Relaxed surfaces of HfTeO4 (P21/c)

Miller indices refer to the conventional cell with roughly a = 8.7 Å, b = 4.9 Å, c = 7.5 Å, beta = 109.0°. A slab's termination, or an adsorbate's site, needn't be the most stable one. Unless it was free, the lattice is the bulk crystal's, which may come from another functional.

A (100) slab (8 Hf, 32 O and 8 Te atoms), relaxed in r2SCAN+rVV10:
48
Lattice="4.9487 0 0 0 7.5268 0 0 0 29.0007" pbc="T T F"
Te 3.743 1.66 7.541
Te 3.68 5.424 7.541
O 0.121 0.363 7.823
O 4.902 3.101 7.824
O 2.353 4.126 7.823
O 2.521 6.864 7.824
O 2.769 1.559 9.192
O 4.654 5.323 9.192
Hf 1.214 0.04 9.55
Hf 1.26 3.803 9.55
O 0.499 2.017 10.169
O 1.975 5.78 10.169
O 2.983 3.62 10.658
O 4.44 7.384 10.658
Hf 3.735 1.832 11.267
Hf 3.688 5.595 11.267
O 2.152 0.354 11.607
O 0.323 4.118 11.607
O 4.835 1.528 12.99
O 2.588 5.292 12.99
O 2.463 2.574 13.056
O 0.011 6.337 13.056
Te 1.223 0.242 13.299
Te 1.252 4.005 13.299
Te 3.697 2.597 15.702
Te 3.726 6.36 15.702
O 4.938 0.265 15.945
O 2.485 4.028 15.945
O 2.36 1.31 16.011
O 0.114 5.073 16.011
O 4.626 2.484 17.394
O 2.797 6.247 17.394
Hf 1.26 1.007 17.734
Hf 1.214 4.77 17.734
O 1.966 2.981 18.343
O 0.508 6.745 18.343
O 2.974 0.821 18.832
O 4.449 4.585 18.832
Hf 3.689 2.798 19.45
Hf 3.734 6.562 19.45
O 0.294 1.279 19.808
O 2.18 5.043 19.808
O 2.596 2.475 21.178
O 0.047 3.501 21.177
O 4.827 6.239 21.178
O 2.428 7.264 21.177
Te 1.269 1.178 21.459
Te 1.206 4.941 21.459

A (100) slab (12 Hf, 48 O and 12 Te atoms), relaxed in r2SCAN+rVV10 with the first 24 atoms held:
72
Lattice="4.9487 0 0 0 7.5268 0 0 0 37.2192" pbc="T T F"
Te 3.694 2.592 15.719
Te 3.729 6.355 15.719
O 4.939 0.259 15.956
O 2.364 1.303 16.034
O 2.484 4.023 15.956
O 0.11 5.066 16.034
O 4.626 2.476 17.41
O 2.797 6.239 17.41
Hf 1.258 1.001 17.755
Hf 1.217 4.764 17.755
O 1.983 2.98 18.352
O 0.491 6.743 18.352
O 2.965 0.805 18.868
O 4.458 4.568 18.868
Hf 3.691 2.784 19.464
Hf 3.732 6.547 19.464
O 0.322 1.309 19.81
O 2.152 5.072 19.81
O 2.584 2.482 21.186
O 4.839 6.245 21.186
O 0.01 3.525 21.263
O 2.465 7.289 21.263
Te 1.254 1.192 21.501
Te 1.22 4.956 21.501
Te 3.743 1.66 7.541
Te 3.68 5.424 7.541
O 0.121 0.363 7.823
O 4.902 3.101 7.824
O 2.353 4.126 7.823
O 2.521 6.864 7.824
O 2.769 1.559 9.192
O 4.654 5.323 9.192
Hf 1.214 0.04 9.55
Hf 1.26 3.803 9.55
O 0.499 2.017 10.169
O 1.975 5.78 10.169
O 2.983 3.62 10.658
O 4.44 7.384 10.658
Hf 3.735 1.832 11.267
Hf 3.688 5.595 11.267
O 2.152 0.354 11.607
O 0.323 4.118 11.607
O 4.835 1.528 12.99
O 2.588 5.292 12.99
O 2.463 2.574 13.056
O 0.011 6.337 13.056
Te 1.223 0.242 13.299
Te 1.252 4.005 13.299
Te 3.726 3.543 23.92
Te 3.697 7.306 23.92
O 2.485 1.211 24.163
O 0.114 2.256 24.229
O 4.938 4.974 24.163
O 2.36 6.019 24.229
O 2.797 3.43 25.612
O 4.626 7.194 25.612
Hf 1.214 1.953 25.952
Hf 1.26 5.716 25.952
O 1.966 0.164 26.561
O 0.508 3.927 26.561
O 4.449 1.768 27.05
O 2.974 5.531 27.05
Hf 3.734 3.744 27.669
Hf 3.689 7.508 27.669
O 2.18 2.225 28.027
O 0.294 5.989 28.027
O 0.047 0.684 29.395
O 4.827 3.422 29.397
O 2.428 4.447 29.395
O 2.596 7.185 29.397
Te 1.206 2.124 29.678
Te 1.269 5.888 29.678
